Relaxed structures: Pm-3m ThTe(100) on Ia-3d Y3Al5O12(100)

9 cells of ThTe(100) on 1 of Y3Al5O12(100), with [001] along [001]; the film is strained by +3.7% and +3.7% in the plane and −2.5% along its normal. The learned potential PET-MAD placed the film on the substrate, for up to three pairs of terminations. DFT then relaxed up to 6 Å on each side of the interface, with the rest of the substrate held and the rest of the film rigid, and the same atoms of each slab alone.

The interface (70 Al, 168 O, 27 Te, 27 Th and 42 Y atoms), relaxed in r2SCAN+rVV10:
334
Lattice="11.9803 0 0 0 11.9803 0 0 0 46.08" pbc="T T F"
O 3.439 8.163 7.016
Y 3.051 6.218 7.297
O 6.467 0.231 7.557
O 0.71 5.678 7.604
O 5.258 6.114 7.663
Al 8.243 7.058 7.672
O 7.055 8.278 7.936
O 9.736 7.795 8.112
O 8.181 5.45 8.215
O 1.259 9.338 8.198
O 10.672 3.393 8.262
O 4.756 2.677 8.358
O 2.216 1.452 8.511
Al 3.095 9.035 8.496
Al 6.03 1.472 8.626
O 3.797 10.694 8.609
Al 11.917 4.566 8.738
Y 6.052 10.543 8.694
Al 5.759 7.373 8.773
Y 0.175 7.465 8.759
Y 0.064 1.6 8.948
Y 5.931 4.468 8.877
O 7.38 2.679 9.043
Al 9.174 2.773 9.019
Al 3.051 2.941 9.022
O 3.469 4.728 9.137
O 9.759 1.133 9.184
O 2.385 7.197 9.235
Al 9.351 9.175 9.187
O 8.444 10.629 9.221
O 1.111 3.478 9.505
O 4.723 8.543 9.51
Al 0.687 10.15 9.581
O 11.034 9.409 9.711
O 5.476 0.472 10.039
O 11.26 5.708 9.975
Y 3.119 0.079 10.085
O 6.52 6.376 10.079
O 0.582 11.776 10.054
Al 9.02 11.941 10.234
Al 2.938 5.939 10.314
Y 8.964 5.95 10.331
O 9.313 3.623 10.636
O 8.681 8.306 10.637
O 2.216 9.74 10.597
O 3.353 2.392 10.714
O 5.647 4.16 11.211
O 6.375 10.197 11.206
O 11.594 1.82 11.26
O 0.379 7.727 11.294
O 7.821 0.639 11.415
O 1.749 5.366 11.491
O 4.16 6.527 11.459
O 10.181 11.38 11.485
Y 4.468 9.026 11.721
Al 5.993 0 11.77
Al 5.955 6.003 11.815
Al 11.968 5.985 11.821
Al 7.481 8.982 11.821
Al 0 0.039 11.862
Y 1.491 2.988 11.865
Al 4.508 2.977 11.874
Y 7.472 2.958 11.883
Al 10.475 3.022 11.856
Y 10.499 8.947 11.963
Al 1.444 8.953 11.95
O 1.763 0.623 12.234
O 7.78 5.383 12.19
O 10.187 6.591 12.21
O 4.196 11.361 12.155
O 6.319 7.794 12.434
O 5.641 1.784 12.494
O 11.581 4.232 12.454
O 0.322 10.181 12.513
O 9.354 2.389 13.048
O 3.363 3.601 13.048
O 2.627 8.379 13.048
O 8.617 9.591 13.048
Al 2.995 0 13.332
Y 8.985 0 13.332
Y 2.995 5.99 13.332
Al 8.985 5.99 13.332
O 11.374 0.368 13.617
O 5.384 5.622 13.617
O 0.606 6.359 13.617
O 6.596 11.612 13.617
O 1.213 2.627 14.224
O 7.203 3.363 14.224
O 10.768 8.617 14.224
O 4.777 9.354 14.224
O 3.601 1.213 14.462
O 9.591 4.777 14.462
O 8.379 7.203 14.462
O 2.389 10.768 14.462
Al 0 1.498 14.83
Y 5.99 1.498 14.83
Al 2.995 2.995 14.83
Al 8.985 2.995 14.83
Y 0 4.493 14.83
Al 5.99 4.493 14.83
Al 0 7.488 14.83
Y 5.99 7.488 14.83
Al 2.995 8.985 14.83
Al 8.985 8.985 14.83
Y 0 10.483 14.83
Al 5.99 10.483 14.83
O 8.379 1.213 15.198
O 2.389 4.777 15.198
O 3.601 7.203 15.198
O 9.591 10.768 15.198
O 10.768 2.627 15.436
O 4.777 3.363 15.436
O 1.213 8.617 15.436
O 7.203 9.354 15.436
O 0.606 0.368 16.043
O 6.596 5.622 16.043
O 11.374 6.359 16.043
O 5.384 11.612 16.043
Y 2.995 0 16.328
Al 8.985 0 16.328
Al 2.995 5.99 16.328
Y 8.985 5.99 16.328
O 2.627 2.389 16.612
O 8.617 3.601 16.612
O 9.354 8.379 16.612
O 3.363 9.591 16.612
O 6.359 1.782 17.219
O 0.368 4.208 17.219
O 5.622 7.772 17.219
O 11.612 10.198 17.219
O 10.198 0.606 17.457
O 4.208 5.384 17.457
O 1.782 6.596 17.457
O 7.772 11.374 17.457
Al 0 0 17.825
Al 5.99 0 17.825
Al 1.498 2.995 17.825
Y 4.493 2.995 17.825
Al 7.488 2.995 17.825
Y 10.483 2.995 17.825
Al 0 5.99 17.825
Al 5.99 5.99 17.825
Y 1.498 8.985 17.825
Al 4.493 8.985 17.825
Y 7.488 8.985 17.825
Al 10.483 8.985 17.825
O 4.208 0.606 18.193
O 10.198 5.384 18.193
O 7.772 6.596 18.193
O 1.782 11.374 18.193
O 0.368 1.782 18.431
O 6.359 4.208 18.431
O 11.612 7.772 18.431
O 5.622 10.198 18.431
O 8.617 2.389 19.038
O 2.627 3.601 19.038
O 3.363 8.379 19.038
O 9.354 9.591 19.038
Al 2.995 0 19.323
Y 8.985 0 19.323
Y 2.995 5.99 19.323
Al 8.985 5.99 19.323
O 6.596 0.368 19.607
O 0.606 5.622 19.607
O 5.384 6.359 19.607
O 11.374 11.612 19.607
O 4.777 2.627 20.214
O 10.768 3.363 20.214
O 7.203 8.617 20.214
O 1.213 9.354 20.214
O 2.389 1.213 20.452
O 8.379 4.777 20.452
O 9.591 7.203 20.452
O 3.601 10.768 20.452
Y 0 1.498 20.82
Al 5.99 1.498 20.82
Al 2.995 2.995 20.82
Al 8.985 2.995 20.82
Al 0 4.493 20.82
Y 5.99 4.493 20.82
Y 0 7.488 20.82
Al 5.99 7.488 20.82
Al 2.995 8.985 20.82
Al 8.985 8.985 20.82
Al 0 10.483 20.82
Y 5.99 10.483 20.82
O 9.591 1.213 21.188
O 3.601 4.777 21.188
O 2.389 7.203 21.188
O 8.379 10.768 21.188
O 7.203 2.627 21.426
O 1.213 3.363 21.426
O 4.777 8.617 21.426
O 10.768 9.354 21.426
O 5.384 0.368 22.033
O 11.374 5.622 22.033
O 6.596 6.359 22.033
O 0.606 11.612 22.033
Y 2.995 0 22.318
Al 8.985 0 22.318
Al 2.995 5.99 22.318
Y 8.985 5.99 22.318
O 3.363 2.389 22.602
O 9.354 3.601 22.602
O 8.617 8.379 22.602
O 2.627 9.591 22.602
O 11.625 1.781 23.199
O 5.626 4.204 23.195
O 0.362 7.773 23.208
O 6.348 10.197 23.215
O 7.757 0.591 23.446
O 1.796 5.392 23.478
O 4.192 6.589 23.484
O 10.204 11.383 23.455
Y 1.489 3.002 23.805
Al 4.505 2.989 23.786
Y 7.491 2.975 23.794
Al 10.5 2.994 23.793
Al 0.015 5.988 23.819
Al 5.975 5.984 23.809
Al 1.479 8.998 23.79
Y 4.496 8.978 23.785
Al 7.478 8.975 23.807
Y 10.482 8.991 23.824
Al 5.978 11.974 23.844
Al 0.012 0.014 23.859
O 1.802 0.611 24.186
O 7.76 5.368 24.167
O 10.201 6.591 24.184
O 4.189 11.391 24.204
O 5.614 1.784 24.441
O 11.608 4.213 24.417
O 6.347 7.762 24.409
O 0.374 10.202 24.433
O 9.361 2.362 24.963
O 3.378 3.593 24.991
O 2.605 8.417 25.011
O 8.604 9.564 25.013
Al 8.969 5.979 25.286
Y 8.99 11.967 25.311
Al 2.985 0.026 25.352
Y 2.994 5.994 25.465
O 5.394 5.614 25.622
O 0.636 6.345 25.623
O 11.423 0.367 25.668
O 6.588 11.629 25.66
O 4.809 9.444 26.11
O 1.212 2.56 26.156
O 7.236 3.335 26.194
O 10.81 8.583 26.229
O 9.548 4.774 26.436
O 8.351 7.217 26.378
O 3.638 1.177 26.532
O 2.368 10.849 26.545
Al 2.988 2.912 26.639
Al 3.018 9.11 26.643
Al 9.077 2.938 26.697
Y 6.024 1.524 26.842
Y 0.015 4.453 26.801
Al 6.025 4.468 26.799
Al 0.054 7.464 26.841
Y 5.965 7.485 26.763
Al 8.993 8.973 26.784
Al 5.973 10.516 26.902
Y 11.956 10.501 26.863
Al 0.04 1.454 27.044
O 8.432 1.218 27.144
O 9.579 10.705 27.064
O 2.354 4.637 27.212
O 3.684 7.378 27.207
O 10.769 2.696 27.346
O 4.728 3.424 27.405
O 1.269 8.573 27.512
O 7.177 9.328 27.463
O 6.753 5.445 28.066
O 11.372 6.399 28.115
O 5.396 11.702 28.135
Y 9.058 6.104 28.224
Al 9.177 11.957 28.287
O 9.321 8.346 28.588
Th 3.153 11.946 28.7
Th 3.082 4.265 29.321
Th 3.141 8.067 29.353
Th 7.3 8.733 29.808
Th 11.184 8.305 30.017
Th 6.99 4.239 30.162
Th 11.181 4.275 30.317
Th 11.275 0.3 30.382
Th 7.055 0.267 30.489
Te 1.452 10.191 31.222
Te 1.416 2.338 31.332
Te 4.858 2.301 31.309
Te 1.36 6.26 31.305
Te 5.056 6.393 31.276
Te 4.884 10.155 31.327
Te 9.051 6.399 31.406
Te 9.12 2.338 31.537
Te 9.263 10.264 31.639
Th 3.142 0.259 33.054
Th 3.183 4.326 33.153
Th 3.147 8.19 33.162
Th 11.243 6.265 33.742
Th 7.002 2.274 33.81
Th 11.297 2.279 33.797
Th 7.043 6.251 33.783
Th 7.023 10.289 33.812
Th 11.378 10.258 33.816
Te 1.172 0.275 35.534
Te 5.165 0.275 35.534
Te 9.159 0.275 35.534
Te 1.172 4.269 35.534
Te 5.165 4.269 35.534
Te 9.159 4.269 35.534
Te 1.172 8.262 35.534
Te 5.165 8.262 35.534
Te 9.159 8.262 35.534
Th 3.164 2.261 37.551
Th 7.157 2.261 37.551
Th 11.151 2.261 37.551
Th 3.164 6.255 37.551
Th 7.157 6.255 37.551
Th 11.151 6.255 37.551
Th 3.164 10.248 37.551
Th 7.157 10.248 37.551
Th 11.151 10.248 37.551
Te 1.169 0.27 39.194
Te 5.162 0.27 39.194
Te 9.155 0.27 39.194
Te 1.169 4.263 39.194
Te 5.162 4.263 39.194
Te 9.155 4.263 39.194
Te 1.169 8.257 39.194
Te 5.162 8.257 39.194
Te 9.155 8.257 39.194

The strained slab of Pm-3m ThTe(100) alone (27 Te and 27 Th atoms), relaxed in r2SCAN+rVV10:
54
Lattice="11.9803 0 0 0 11.9803 0 0 0 23.04" pbc="T T F"
Th 3.161 0.168 6.658
Th 3.161 4.197 6.663
Th 3.161 8.188 6.654
Th 6.978 8.186 7.447
Th 11.328 8.187 7.441
Th 6.978 0.172 7.471
Th 11.327 0.173 7.464
Th 6.979 4.194 7.49
Th 11.327 4.194 7.484
Te 1.437 2.183 8.495
Te 4.885 2.183 8.494
Te 9.154 2.18 8.503
Te 1.438 6.191 8.509
Te 4.884 6.191 8.509
Te 9.154 6.198 8.518
Te 1.438 10.17 8.52
Te 4.883 10.169 8.52
Te 9.154 10.164 8.53
Th 3.162 0.202 10.281
Th 3.162 4.178 10.279
Th 3.162 8.173 10.285
Th 7.057 2.188 10.856
Th 11.248 2.189 10.857
Th 7.058 6.174 10.864
Th 11.246 6.174 10.865
Th 7.059 10.176 10.871
Th 11.245 10.176 10.872
Te 1.165 0.188 12.653
Te 5.159 0.188 12.653
Te 9.152 0.188 12.653
Te 1.165 4.182 12.653
Te 5.159 4.182 12.653
Te 9.152 4.182 12.653
Te 1.165 8.175 12.653
Te 5.159 8.175 12.653
Te 9.152 8.175 12.653
Th 3.158 2.175 14.67
Th 7.151 2.175 14.67
Th 11.144 2.175 14.67
Th 3.158 6.168 14.67
Th 7.151 6.168 14.67
Th 11.144 6.168 14.67
Th 3.158 10.161 14.67
Th 7.151 10.161 14.67
Th 11.144 10.161 14.67
Te 1.162 0.183 16.312
Te 5.155 0.183 16.312
Te 9.149 0.183 16.312
Te 1.162 4.176 16.312
Te 5.155 4.176 16.312
Te 9.149 4.176 16.312
Te 1.162 8.17 16.312
Te 5.155 8.17 16.312
Te 9.149 8.17 16.312
